Relaxed structures from a DFT study of an O vacancy holding one H in amorphous In-Ga-Zn oxide (In:Ga:Zn = 1:3:6)

They can include metastable forms and reference structures, such as a clean host or a free molecule. Learned potentials proposed many of the starting structures, and made any amorphous part.

A periodic cell (Ga21HIn7O83Zn42, net moment 1 μB), relaxed in HSE06:
154
Lattice="12.4726 0 0 0 12.4726 0 0 0 12.4726" pbc="T T T"
O 2.626 6 0.113
Ga 10.198 6.316 0.137
O 6.883 8.633 0.077
Zn 5.923 4.032 0.151
Ga 2.373 9.43 0.244
O 5.579 11.521 0.165
Zn 9.538 11.938 0.301
Zn 11.944 8.888 0.536
O 8.026 0.749 0.554
O 11.582 10.85 0.601
Ga 8.69 9.154 0.654
O 3.381 0.838 0.799
O 10.845 2.709 0.916
O 1.317 3.365 1.266
O 4.466 3.585 1.303
Zn 2.865 4.636 1.384
O 7.439 3.744 1.478
Zn 11.967 1.046 1.635
In 11.964 4.479 1.647
Zn 6.785 12.136 1.606
In 8.935 2.275 1.664
O 10.15 5.574 1.78
Zn 6.36 7.773 1.883
O 9.079 10.506 1.913
Ga 4.306 1.938 1.987
O 1.922 9.877 1.975
O 8.264 8.005 2.138
O 10.217 0.43 2.239
Ga 10.925 10.628 2.337
Zn 2.176 11.78 2.297
O 11.327 8.807 2.352
O 5.897 1.2 2.471
O 5.698 6.055 2.583
O 0.451 6.304 2.654
O 0.978 0.679 2.777
Ga 6.811 4.654 2.926
O 4.941 8.643 2.876
Zn 9.179 6.596 3.089
O 6.617 10.96 3.107
In 1.404 2.642 3.391
O 2.717 4.452 3.35
O 11.987 3.58 3.53
Ga 12.026 7.64 3.5
Zn 8.101 9.762 3.517
O 3.463 1.913 3.642
Zn 2.274 8.97 3.596
Zn 4.537 6.954 3.739
Ga 5.056 10.248 3.666
O 3.493 11.191 3.73
O 8.383 1.892 3.869
Zn 1.788 5.935 3.995
Ga 6.531 1.831 4.059
O 8.094 5.316 4.091
O 11.115 11.039 4.078
In 9.708 0.094 4.254
O 6.005 3.598 4.252
Zn 4.096 3.69 4.437
O 10.678 6.787 4.455
O 2.948 7.424 4.556
Zn 3.824 0.35 4.688
Zn 11.562 5.026 4.757
O 0.609 8.568 4.755
O 7.991 8.406 4.889
O 8.397 11.273 5.284
O 5.726 0.857 5.394
O 1.228 2.431 5.541
Zn 9.134 2.763 5.52
Zn 12.04 10.076 5.461
O 5.39 10.022 5.574
O 0.821 5.466 5.706
Zn 9.646 7.752 5.764
O 10.33 1.189 5.856
In 7.252 5.485 5.94
Zn 6.657 11.684 5.905
Zn 11.807 2.487 6.127
O 10.619 3.989 6.074
Ga 6.584 8.633 6.064
O 3.534 4.134 6.18
Zn 1.307 7.337 6.338
O 3.204 0.064 6.525
Zn 1.337 0.585 6.513
Ga 1.744 4.003 6.481
O 10.64 9.173 6.66
O 0.222 11.428 6.654
O 8.017 3.673 6.793
Zn 9.049 10.406 6.915
Zn 4.187 5.685 7.085
O 8.804 6.491 7.072
Zn 4.051 10.736 7.077
Zn 4.754 1.034 7.233
Zn 11.093 0.065 7.424
O 5.963 5.405 7.535
O 7.637 9.121 7.541
Zn 9.682 4.705 7.558
O 2.668 6.623 7.604
H 5.139 8.512 7.605
O 12.403 1.45 7.671
O 5.692 11.725 7.673
O 0.664 8.518 7.866
Zn 6.627 3.429 8.089
O 9.778 11.513 8.248
O 1.46 3.764 8.26
Zn 0.958 10.673 8.27
Ga 11.408 8.873 8.357
O 5.18 2.277 8.507
Ga 8.366 7.661 8.455
O 2.888 10.108 8.481
Zn 2.478 8.154 8.81
Zn 2.417 5.227 9.168
O 9.959 8.092 9.222
Ga 5.449 8.433 9.164
O 10.16 4.86 9.34
In 1.014 1.986 9.356
Ga 5.995 11.73 9.476
O 1.126 12.289 9.518
O 6.934 7.306 9.588
Zn 5.809 5.481 9.745
O 7.177 4.068 9.842
O 4.108 4.567 9.786
O 11.816 10.017 9.832
O 4.024 7.561 9.908
O 7.414 0.212 9.986
Zn 11.951 4.844 10.034
O 0.951 6.093 10.041
Zn 2.817 11.383 10.046
Zn 9.159 11.943 9.965
Ga 4.327 2.77 10.069
O 5.817 9.97 10.132
O 4.42 12.399 10.214
O 12.063 2.975 10.466
Ga 8.851 4.314 10.496
O 2.682 2.166 10.642
Zn 10.176 9.34 10.711
O 10.512 0.236 11.139
Zn 7.486 1.637 11.276
O 9.158 2.693 11.279
In 0.016 11.645 11.261
O 5.508 2.159 11.512
Ga 10.97 2.032 11.581
O 8.779 5.795 11.615
Zn 7.265 6.947 11.568
O 8.89 10.401 11.627
O 2.003 10.913 11.732
O 5.744 5.801 11.824
Ga 1.059 6.476 11.822
Zn 4.109 6.876 11.762
Ga 4.629 0.497 11.941
Ga 5.545 9.817 11.978
O 11.899 5.62 12.208
O 1.018 8.273 12.163
O 0.202 1.022 12.266
Zn 1.848 2.017 12.421
O 10.159 8.152 12.361
O 4.077 8.816 12.429

A periodic cell (Ga21HIn7O83Zn42, charge -1), relaxed in r2SCAN:
154
Lattice="12.4726 0 0 0 12.4726 0 0 0 12.4726" pbc="T T T"
O 2.61 6.036 0.127
Ga 10.107 6.35 0.154
Ga 2.346 9.451 0.231
O 5.607 11.552 0.155
Zn 9.551 11.933 0.286
Zn 11.888 8.879 0.46
Ga 8.614 9.114 0.54
O 8.038 0.746 0.566
O 11.519 10.843 0.566
Zn 5.888 4.485 0.749
O 3.326 0.772 0.85
O 10.819 2.714 0.96
O 4.332 3.508 1.134
O 1.259 3.391 1.276
Zn 2.804 4.66 1.384
Zn 6.204 7.465 1.617
Zn 6.79 12.137 1.619
Zn 11.948 1.044 1.696
O 7.473 3.793 1.73
In 11.914 4.512 1.682
In 8.921 2.257 1.753
O 10.094 5.618 1.811
O 9.023 10.439 1.801
Ga 4.308 1.921 1.975
O 8.148 7.871 2.029
O 1.864 9.915 1.952
Zn 2.221 11.832 2.214
O 10.197 0.379 2.251
O 11.271 8.751 2.277
Ga 10.859 10.572 2.312
O 5.93 1.244 2.467
O 0.448 6.3 2.635
O 5.671 5.838 2.748
O 0.975 0.675 2.818
O 5.102 8.569 2.852
O 6.653 10.981 3.127
Zn 9.079 6.576 3.181
O 2.717 4.439 3.335
Ga 6.957 4.658 3.274
Zn 7.971 9.546 3.282
In 1.405 2.654 3.413
Ga 11.997 7.637 3.478
Zn 2.248 8.987 3.547
O 3.488 1.923 3.645
O 11.96 3.577 3.575
Ga 5.076 10.204 3.613
O 3.526 11.185 3.647
O 8.38 1.858 3.931
Zn 1.847 5.982 3.938
Zn 4.742 7.03 3.997
Ga 6.52 1.773 4.121
O 11.026 10.939 4.067
In 9.671 0.037 4.292
Zn 4.135 3.731 4.408
O 6.054 3.533 4.479
O 8.172 5.29 4.467
O 10.672 6.769 4.453
O 2.933 7.486 4.518
Zn 3.789 0.317 4.672
O 0.574 8.59 4.712
Zn 11.577 5.043 4.808
O 8.065 8.456 4.828
O 5.651 0.817 5.416
O 5.38 10.008 5.537
Zn 11.986 10.041 5.475
O 8.372 11.387 5.452
O 1.316 2.479 5.577
Zn 9.164 2.724 5.583
O 0.872 5.48 5.681
O 5.717 6.978 5.738
O 10.438 1.192 5.81
Zn 9.574 7.641 5.779
Ga 6.596 8.597 5.94
Zn 6.598 11.653 5.934
Zn 11.878 2.528 6.098
O 10.628 3.991 6.12
O 3.643 4.321 6.138
In 7.03 5.158 6.322
Zn 1.42 7.343 6.264
O 3.163 0.044 6.514
Zn 1.311 0.576 6.543
Ga 1.867 4.079 6.486
O 10.585 9.112 6.656
O 0.148 11.427 6.657
Zn 4.414 5.939 6.898
Zn 9.027 10.371 6.952
O 8.086 3.33 7.075
O 8.729 6.389 7.12
Zn 4.026 10.678 7.091
Zn 4.655 1.072 7.255
Zn 11.048 0.103 7.422
O 7.578 9.059 7.481
Zn 9.69 4.651 7.62
O 2.788 6.637 7.596
O 12.403 1.481 7.681
H 4.971 8.777 7.676
O 5.615 11.746 7.676
O 0.639 8.379 7.814
O 1.647 3.776 8.272
Ga 11.402 8.764 8.311
Zn 0.826 10.711 8.316
O 9.739 11.542 8.272
Ga 8.316 7.634 8.434
O 2.75 10.124 8.443
Zn 7.108 2.462 8.534
O 5.173 2.276 8.561
Zn 2.393 8.15 8.803
Zn 5.873 5.136 8.865
Zn 2.592 5.279 9.154
O 9.906 8.091 9.216
Ga 5.376 8.479 9.152
In 1.064 2.037 9.354
O 10.172 4.896 9.398
O 6.808 7.222 9.471
Ga 5.976 11.804 9.461
O 1.106 12.342 9.542
O 7.379 0.525 9.731
O 11.851 9.993 9.736
O 7.193 4.008 9.765
O 4.296 4.679 9.921
O 1.027 6.045 10.041
O 3.925 7.697 9.96
Zn 2.773 11.335 10.012
Zn 9.094 12.029 9.971
Zn 11.968 4.872 10.077
O 5.877 10.025 10.102
Ga 4.402 2.846 10.185
O 4.368 12.342 10.219
O 12.087 2.998 10.494
Ga 8.829 4.331 10.515
Zn 10.147 9.441 10.606
O 2.716 2.239 10.698
O 10.507 0.283 11.118
O 9.139 2.703 11.292
In 0 11.69 11.275
Zn 7.434 1.688 11.404
Zn 7.135 6.91 11.379
O 5.5 2.035 11.528
O 8.862 10.511 11.489
Ga 10.972 2.064 11.611
O 8.674 5.792 11.639
Zn 4.075 6.907 11.716
O 1.977 10.949 11.731
Ga 1.04 6.485 11.819
Ga 4.553 0.464 11.944
Ga 5.539 9.854 11.947
O 0.991 8.297 12.115
O 11.836 5.67 12.198
O 0.187 1.046 12.326
O 10.101 8.181 12.26
Zn 1.828 2.07 12.433
O 6.901 8.68 12.391
O 5.73 6.215 12.465
O 4.067 8.887 12.454

A periodic cell (Ga21HIn7O83Zn42, charge -1), relaxed in HSE06:
154
Lattice="12.4726 0 0 0 12.4726 0 0 0 12.4726" pbc="T T T"
O 2.611 6.04 0.134
Ga 10.118 6.344 0.153
Ga 2.344 9.455 0.229
O 5.612 11.55 0.155
Zn 9.549 11.928 0.292
Zn 11.9 8.883 0.478
Ga 8.629 9.115 0.533
O 8.043 0.753 0.577
O 11.524 10.844 0.579
O 3.336 0.778 0.84
Zn 5.889 4.512 0.788
O 10.802 2.713 0.964
O 4.339 3.509 1.134
O 1.251 3.387 1.269
Zn 2.799 4.644 1.374
Zn 6.224 7.466 1.605
Zn 6.781 12.144 1.621
Zn 11.94 1.045 1.707
In 11.913 4.504 1.683
In 8.919 2.251 1.763
O 7.485 3.788 1.752
O 10.103 5.613 1.805
O 9.03 10.432 1.797
O 1.877 9.916 1.949
Ga 4.305 1.925 1.97
O 8.162 7.869 2.021
Zn 2.219 11.834 2.225
O 10.187 0.385 2.268
O 11.286 8.755 2.292
Ga 10.854 10.566 2.318
O 5.92 1.245 2.467
O 5.689 5.833 2.731
O 0.433 6.288 2.652
O 0.976 0.684 2.82
O 5.146 8.586 2.844
O 6.662 10.991 3.136
Zn 9.084 6.562 3.174
O 2.708 4.425 3.33
Ga 6.954 4.648 3.292
Zn 7.953 9.53 3.262
In 1.402 2.656 3.407
Ga 11.991 7.627 3.486
Zn 2.23 8.973 3.542
O 3.482 1.919 3.634
O 11.967 3.575 3.563
Ga 5.086 10.212 3.612
O 3.541 11.19 3.639
O 8.377 1.856 3.934
Zn 1.846 5.969 3.94
Zn 4.758 7.047 3.967
Ga 6.52 1.772 4.112
O 11.026 10.948 4.065
In 9.672 0.036 4.298
Zn 4.12 3.714 4.413
O 6.039 3.52 4.465
O 8.149 5.304 4.48
O 10.664 6.768 4.456
O 2.942 7.472 4.475
Zn 3.798 0.318 4.665
O 0.571 8.578 4.717
Zn 11.575 5.035 4.802
O 8.059 8.479 4.834
O 5.656 0.818 5.407
O 5.38 10.014 5.535
Zn 11.982 10.041 5.474
O 8.38 11.425 5.478
O 1.31 2.482 5.567
Zn 9.168 2.717 5.592
O 0.867 5.474 5.683
O 5.708 6.997 5.722
O 10.443 1.19 5.802
Zn 9.562 7.649 5.774
Ga 6.592 8.606 5.94
Zn 6.591 11.65 5.924
Zn 11.877 2.524 6.104
O 10.634 3.989 6.12
O 3.63 4.33 6.132
In 7.031 5.178 6.34
Zn 1.373 7.327 6.288
O 3.164 0.054 6.505
Zn 1.309 0.572 6.529
Ga 1.861 4.071 6.481
O 10.582 9.114 6.657
O 0.155 11.421 6.66
Zn 4.379 5.983 6.835
Zn 9.025 10.379 6.959
O 8.09 3.339 7.071
O 8.731 6.399 7.124
Zn 4.014 10.703 7.099
Zn 4.673 1.071 7.238
Zn 11.053 0.103 7.412
O 7.576 9.059 7.477
Zn 9.686 4.656 7.613
O 2.775 6.649 7.596
O 12.416 1.477 7.679
H 4.975 8.766 7.678
O 5.614 11.748 7.679
O 0.623 8.375 7.825
O 1.636 3.768 8.261
Ga 11.392 8.771 8.311
Zn 0.814 10.717 8.332
O 9.75 11.546 8.276
Ga 8.312 7.642 8.43
O 2.741 10.136 8.449
Zn 7.109 2.477 8.528
O 5.18 2.261 8.561
Zn 2.406 8.167 8.796
Zn 5.876 5.124 8.871
Zn 2.583 5.272 9.142
O 9.901 8.093 9.208
Ga 5.382 8.48 9.163
In 1.053 2.04 9.351
O 10.181 4.877 9.392
O 6.816 7.231 9.472
Ga 5.971 11.806 9.462
O 1.086 12.352 9.559
O 7.38 0.506 9.745
O 11.847 9.994 9.733
O 7.208 4.006 9.768
O 4.289 4.657 9.891
O 3.933 7.699 9.962
Zn 2.757 11.355 10.021
Zn 9.101 12.024 9.973
Zn 11.97 4.858 10.086
O 1.028 6.027 10.056
O 5.879 10.028 10.103
Ga 4.395 2.833 10.174
O 4.368 12.329 10.231
O 12.086 2.981 10.501
Ga 8.841 4.326 10.513
Zn 10.16 9.419 10.614
O 2.706 2.235 10.681
O 10.506 0.28 11.133
O 9.144 2.701 11.287
In 12.465 11.7 11.288
Zn 7.436 1.681 11.405
Zn 7.149 6.907 11.377
O 5.495 2.029 11.515
O 8.879 10.5 11.491
Ga 10.966 2.059 11.62
O 8.694 5.792 11.63
Zn 4.074 6.924 11.731
O 1.952 10.939 11.727
Ga 1.044 6.481 11.823
Ga 4.565 0.463 11.945
Ga 5.55 9.855 11.946
O 0.996 8.289 12.131
O 11.845 5.668 12.21
O 0.176 1.043 12.338
O 10.115 8.174 12.27
Zn 1.821 2.061 12.424
O 6.916 8.687 12.385
O 4.067 8.907 12.445
O 5.738 6.226 12.459

A periodic cell (Ga21HIn7O83Zn42, charge +1), relaxed in r2SCAN:
154
Lattice="12.4726 0 0 0 12.4726 0 0 0 12.4726" pbc="T T T"
O 2.687 5.963 0.096
Ga 10.253 6.281 0.102
Zn 5.913 3.904 0.173
O 6.91 8.565 0.196
O 5.638 11.539 0.209
Zn 9.609 11.926 0.31
Zn 11.88 8.92 0.391
Ga 2.403 9.418 0.44
O 8.089 0.757 0.523
O 11.594 10.899 0.654
O 3.429 0.867 0.787
O 10.877 2.743 0.772
Ga 8.687 9.186 0.83
O 1.355 3.338 1.261
O 4.501 3.553 1.392
O 7.481 3.714 1.408
Zn 2.903 4.625 1.4
Zn 12.021 1.048 1.543
In 9.006 2.305 1.643
In 12.003 4.444 1.606
Zn 6.868 12.184 1.627
O 10.174 5.534 1.743
Zn 6.402 7.806 1.983
O 9.191 10.55 2.043
Ga 4.338 1.882 2.053
O 10.261 0.574 2.219
O 2.031 9.813 2.219
O 11.407 8.76 2.302
O 5.748 6.027 2.447
O 8.288 8.096 2.384
Ga 11.034 10.561 2.394
Zn 2.193 11.755 2.354
O 5.987 1.248 2.532
O 0.992 0.677 2.746
O 0.428 6.212 2.672
Ga 6.857 4.644 2.829
O 4.935 8.61 2.922
Zn 9.255 6.569 3.045
O 6.699 10.865 2.978
In 1.413 2.64 3.403
O 2.697 4.477 3.361
O 3.802 11.548 3.43
O 11.945 3.518 3.514
Ga 12.048 7.595 3.483
Ga 5.084 10.289 3.543
Zn 4.542 6.839 3.612
Zn 8.181 9.833 3.641
O 3.495 1.99 3.709
O 8.429 1.98 3.889
O 8.166 5.28 3.992
Zn 2.368 9.075 4.039
Ga 6.585 1.875 4.138
Zn 1.726 5.926 4.054
O 11.146 11.053 4.125
In 9.806 0.205 4.204
O 6.054 3.697 4.312
Zn 4.104 3.76 4.451
O 10.677 6.743 4.459
O 3.03 7.247 4.604
Zn 3.926 0.425 4.727
Zn 11.572 4.977 4.722
O 0.569 8.431 4.837
O 8.38 11.489 5.231
O 8.115 8.757 5.308
Zn 12.133 10.039 5.443
O 5.795 0.911 5.487
Zn 9.186 2.803 5.495
H 2.768 9.889 5.521
O 5.425 10.022 5.455
O 1.263 2.522 5.581
In 7.122 5.272 5.746
O 5.688 6.797 5.689
O 0.76 5.484 5.792
Zn 9.665 7.614 5.82
O 10.383 1.221 5.906
Ga 6.402 8.521 5.935
Zn 6.622 11.643 5.955
O 10.578 4.033 6.11
O 3.618 4.444 6.17
Zn 11.837 2.584 6.252
Zn 3.811 6.391 6.272
Zn 1.356 0.664 6.439
O 3.188 0.08 6.498
Ga 1.839 4.08 6.524
Zn 9.251 10.406 6.489
Zn 0.944 7.376 6.571
O 10.679 9.106 6.569
O 0.283 11.467 6.56
O 7.912 3.636 6.767
Zn 3.807 10.587 6.764
O 8.556 6.428 7.027
Zn 11.168 0.022 7.343
Zn 4.72 0.879 7.327
Zn 9.624 4.786 7.567
O 2.536 6.769 7.607
O 12.434 1.435 7.694
O 5.614 11.573 7.656
O 6.646 8.613 7.774
O 0.492 8.746 8.018
Zn 1.167 10.699 8.091
Zn 6.827 3.018 8.183
O 10.034 11.161 8.155
O 1.58 3.762 8.295
Ga 8.129 7.552 8.449
Ga 11.182 9.307 8.43
O 5.24 2.156 8.537
O 3.01 10.061 8.514
Zn 2.4 8.198 8.909
Zn 2.581 5.301 9.075
O 9.615 8.37 9.062
O 10.257 4.985 9.3
Ga 5.567 8.396 9.312
In 1.082 1.935 9.368
Ga 6.016 11.649 9.446
O 1.174 12.166 9.489
O 7.33 4.217 9.555
O 4.203 4.512 9.723
O 7.517 0.148 9.802
O 6.919 7.109 9.788
O 4.073 7.539 9.848
Zn 9.289 11.904 9.801
Zn 12.09 4.871 9.958
Zn 5.844 5.381 9.954
O 1.091 6.147 10.011
Ga 4.357 2.723 10.065
Zn 2.863 11.274 10.128
O 5.927 9.937 10.239
O 11.562 9.938 10.181
O 4.468 12.342 10.229
O 12.085 2.993 10.367
Ga 8.945 4.327 10.419
O 2.739 2.102 10.655
Zn 9.824 9.265 10.767
O 10.515 0.208 11.063
O 9.175 2.642 11.07
Zn 7.577 1.492 11.231
In 0.036 11.572 11.251
Ga 10.994 2.022 11.469
O 5.603 2.143 11.475
O 8.811 5.717 11.628
Ga 1.125 6.495 11.816
Zn 4.16 6.902 11.804
Zn 7.297 6.852 11.765
O 8.749 10.414 11.818
O 2.041 10.885 11.848
Ga 4.671 0.479 11.948
O 5.741 5.715 11.921
O 11.955 5.627 12.15
Ga 5.61 9.815 12.088
O 0.233 1.016 12.166
O 1.063 8.27 12.275
Zn 1.896 1.977 12.444
O 10.074 8.124 12.416
O 4.105 8.81 12.454

A periodic cell (Ga21HIn7O83Zn42, charge +1), relaxed in HSE06:
154
Lattice="12.4726 0 0 0 12.4726 0 0 0 12.4726" pbc="T T T"
O 2.689 5.971 0.098
Ga 10.263 6.268 0.108
Zn 5.918 3.908 0.179
O 6.921 8.571 0.181
O 5.645 11.538 0.204
Zn 9.601 11.911 0.302
Ga 2.405 9.416 0.429
O 8.095 0.753 0.533
Zn 11.907 8.912 0.452
O 11.601 10.892 0.668
O 3.445 0.882 0.77
O 10.862 2.735 0.785
Ga 8.699 9.18 0.806
O 1.344 3.333 1.257
O 4.501 3.559 1.387
O 7.486 3.701 1.424
Zn 2.894 4.615 1.389
Zn 12.013 1.044 1.56
In 11.998 4.436 1.613
Zn 6.851 12.19 1.636
In 9.003 2.29 1.653
O 10.178 5.525 1.744
Ga 4.334 1.892 2.043
Zn 6.415 7.805 1.968
O 9.178 10.549 2.013
O 10.254 0.573 2.248
O 2.036 9.804 2.208
O 11.398 8.774 2.339
O 5.76 6.033 2.445
O 8.298 8.098 2.364
Ga 11.009 10.572 2.399
Zn 2.18 11.742 2.377
O 5.975 1.258 2.53
O 0.41 6.213 2.689
O 0.995 0.682 2.755
Ga 6.853 4.643 2.83
O 4.965 8.626 2.918
Zn 9.256 6.566 3.039
O 6.698 10.898 3.018
In 1.412 2.643 3.397
O 2.687 4.469 3.353
O 3.797 11.536 3.441
O 11.957 3.522 3.511
Ga 12.038 7.593 3.5
Zn 4.555 6.866 3.599
Zn 8.17 9.825 3.622
Ga 5.088 10.294 3.557
O 3.489 1.991 3.693
O 8.422 1.978 3.896
O 8.149 5.295 3.989
Zn 2.354 9.061 4.034
Ga 6.58 1.886 4.129
Zn 1.724 5.916 4.052
O 11.126 11.057 4.127
In 9.797 0.206 4.221
O 6.049 3.701 4.305
Zn 4.095 3.753 4.443
O 10.667 6.744 4.463
O 3.034 7.238 4.588
Zn 3.929 0.434 4.714
Zn 11.569 4.976 4.725
O 0.562 8.432 4.841
O 8.382 11.498 5.247
O 8.101 8.753 5.29
Zn 12.124 10.046 5.445
O 5.793 0.919 5.473
Zn 9.172 2.792 5.517
H 2.759 9.896 5.513
O 5.42 10.014 5.465
O 1.253 2.521 5.569
In 7.129 5.288 5.739
O 5.695 6.797 5.712
O 0.759 5.482 5.792
Zn 9.655 7.63 5.812
O 10.37 1.216 5.914
Ga 6.404 8.522 5.943
Zn 6.611 11.648 5.934
O 10.575 4.024 6.109
Zn 11.831 2.571 6.243
O 3.603 4.439 6.158
Zn 3.801 6.381 6.258
Zn 1.352 0.66 6.434
O 3.189 0.098 6.488
Ga 1.83 4.072 6.514
Zn 9.246 10.422 6.505
Zn 0.94 7.374 6.581
O 10.664 9.117 6.566
O 0.276 11.468 6.57
O 7.887 3.651 6.757
Zn 3.796 10.611 6.763
O 8.559 6.433 7.024
Zn 4.735 0.885 7.311
Zn 11.168 0.027 7.359
Zn 9.627 4.795 7.558
O 2.541 6.774 7.607
O 12.44 1.438 7.693
O 5.623 11.587 7.656
O 6.672 8.618 7.777
O 0.48 8.748 8.007
Zn 1.142 10.701 8.114
Zn 6.824 3.029 8.192
O 10.028 11.165 8.165
O 1.579 3.752 8.28
Ga 8.148 7.553 8.446
Ga 11.179 9.307 8.417
O 5.234 2.162 8.533
O 2.997 10.085 8.51
Zn 2.449 8.221 8.876
Zn 2.571 5.289 9.068
O 9.639 8.352 9.06
O 10.256 4.965 9.295
Ga 5.604 8.401 9.317
In 1.074 1.941 9.363
Ga 6.014 11.657 9.443
O 1.157 12.183 9.504
O 7.336 4.224 9.558
O 4.202 4.509 9.719
O 7.515 0.141 9.812
O 6.94 7.11 9.778
O 4.106 7.551 9.834
Zn 9.279 11.868 9.832
Zn 12.083 4.852 9.967
Zn 5.842 5.381 9.954
O 1.085 6.114 10.026
Ga 4.35 2.722 10.058
Zn 2.85 11.303 10.129
O 5.931 9.947 10.236
O 11.584 9.96 10.154
O 4.471 12.34 10.239
O 12.084 2.973 10.378
Ga 8.948 4.324 10.419
O 2.73 2.107 10.637
Zn 9.901 9.216 10.78
O 10.512 0.205 11.078
O 9.179 2.646 11.071
Zn 7.589 1.488 11.235
In 0.031 11.574 11.262
Ga 10.991 2.014 11.483
O 5.603 2.147 11.467
O 8.828 5.718 11.624
Zn 7.306 6.847 11.75
Ga 1.126 6.487 11.817
Zn 4.159 6.904 11.795
O 8.786 10.389 11.779
O 2.025 10.871 11.838
Ga 4.689 0.486 11.947
O 5.748 5.72 11.914
Ga 5.614 9.818 12.08
O 0.222 1.006 12.183
O 11.962 5.618 12.17
O 1.067 8.257 12.284
Zn 1.889 1.966 12.434
O 10.102 8.109 12.434
O 4.109 8.819 12.444

A periodic cell (Ga21HIn7O83Zn42, charge +1), relaxed in r2SCAN:
154
Lattice="12.4726 0 0 0 12.4726 0 0 0 12.4726" pbc="T T T"
O 2.626 6.015 0.088
Zn 5.901 3.964 0.227
Ga 10.205 6.31 0.162
O 6.827 8.551 0.234
Ga 2.341 9.435 0.225
O 5.581 11.519 0.248
Zn 9.519 11.922 0.239
Zn 11.836 8.91 0.398
O 8.024 0.752 0.561
O 11.508 10.879 0.573
O 3.357 0.793 0.831
O 10.873 2.751 0.834
Ga 8.624 9.155 0.824
O 1.317 3.358 1.244
O 4.418 3.533 1.319
Zn 2.864 4.652 1.366
O 7.433 3.749 1.499
Zn 11.987 1.049 1.554
In 8.969 2.314 1.635
In 11.976 4.481 1.642
Zn 6.83 12.14 1.662
O 10.157 5.59 1.819
Ga 4.298 1.89 2.022
Zn 6.274 7.777 2.015
O 1.934 9.882 1.966
O 9.082 10.543 2.027
O 10.23 0.518 2.169
O 11.335 8.785 2.283
Ga 10.942 10.598 2.334
Zn 2.188 11.792 2.278
O 8.187 8.081 2.408
O 5.917 1.21 2.525
O 5.652 6.026 2.592
O 0.441 6.287 2.642
O 0.967 0.686 2.731
Ga 6.848 4.701 2.941
O 4.776 8.618 2.933
Zn 9.19 6.589 3.128
O 6.58 10.886 3.084
O 2.698 4.449 3.328
In 1.395 2.641 3.387
O 11.959 3.571 3.546
Ga 12.023 7.645 3.473
Zn 2.337 8.87 3.497
Ga 4.992 10.258 3.648
O 3.468 1.942 3.682
Zn 8.132 9.848 3.653
O 3.491 11.279 3.71
O 8.406 1.98 3.863
Zn 4.592 6.914 3.937
Zn 1.78 5.93 3.981
Ga 6.56 1.872 4.103
O 8.121 5.318 4.147
O 11.103 11.047 4.077
In 9.79 0.212 4.172
O 6.046 3.665 4.348
Zn 4.107 3.739 4.399
O 10.685 6.795 4.477
O 2.885 7.406 4.603
Zn 3.854 0.384 4.708
O 0.608 8.564 4.724
Zn 11.6 5.042 4.764
O 8.385 11.473 5.172
O 5.744 0.894 5.438
O 8.137 8.814 5.364
Zn 12.105 10.073 5.401
Zn 9.189 2.825 5.475
O 1.283 2.486 5.553
O 5.688 6.902 5.631
O 5.341 10.023 5.576
O 0.841 5.486 5.733
O 10.408 1.258 5.815
In 7.08 5.261 5.941
Zn 9.684 7.634 5.863
Zn 6.674 11.703 5.926
Ga 6.428 8.555 6.003
O 10.609 4.05 6.105
Zn 11.857 2.581 6.16
O 3.636 4.277 6.157
Zn 1.405 7.391 6.279
O 3.221 0.069 6.545
Zn 1.37 0.653 6.463
Ga 1.845 4.063 6.482
Zn 9.223 10.406 6.525
O 0.285 11.467 6.54
O 10.716 9.133 6.637
O 8 3.57 6.859
Zn 4.359 5.886 6.938
Zn 4.095 10.752 7.027
O 8.628 6.418 7.057
Zn 11.142 0.051 7.3
Zn 4.75 1.024 7.257
Zn 9.661 4.717 7.592
H 5.856 5.287 7.564
O 2.749 6.658 7.585
O 12.412 1.451 7.652
O 5.744 11.705 7.683
O 6.758 8.626 7.824
O 0.679 8.648 7.941
O 9.788 11.434 8.038
Zn 1.135 10.669 8.065
Zn 6.852 3.024 8.252
O 1.571 3.731 8.252
Ga 11.365 9 8.418
Ga 8.22 7.499 8.497
O 3.025 10.081 8.454
O 5.203 2.222 8.562
Zn 2.529 8.163 8.798
Zn 2.477 5.242 9.118
O 9.741 8.259 9.11
In 1.04 1.95 9.336
Ga 5.678 8.403 9.345
O 10.145 4.981 9.363
O 1.134 12.189 9.419
Ga 6.05 11.717 9.495
Zn 9.256 12.136 9.688
O 7.219 4.073 9.791
O 4.11 4.53 9.835
O 6.986 7.086 9.822
O 4.156 7.557 9.812
O 7.473 0.29 9.867
Zn 5.795 5.388 9.912
Zn 11.973 4.864 10.015
O 0.991 6.097 10
O 11.569 9.974 10.006
Zn 2.834 11.362 10.034
Ga 4.317 2.732 10.11
O 5.957 9.979 10.24
O 4.461 12.343 10.239
O 12.037 2.982 10.363
Ga 8.877 4.312 10.52
O 2.691 2.069 10.659
Zn 9.841 9.376 10.714
O 10.482 0.222 11.039
O 9.159 2.649 11.213
In 12.455 11.59 11.187
Zn 7.49 1.587 11.312
Ga 10.985 2.027 11.516
O 5.519 2.124 11.538
O 8.758 5.687 11.739
O 1.987 10.924 11.708
Ga 1.057 6.492 11.792
Zn 7.263 6.843 11.809
Zn 4.121 6.893 11.765
O 8.685 10.376 11.808
O 5.696 5.734 11.921
Ga 4.617 0.457 11.975
O 0.975 8.29 12.137
Ga 5.577 9.816 12.076
O 0.188 1.011 12.165
O 11.892 5.631 12.174
Zn 1.846 1.988 12.437
O 10.022 8.137 12.391
O 4.051 8.819 12.364
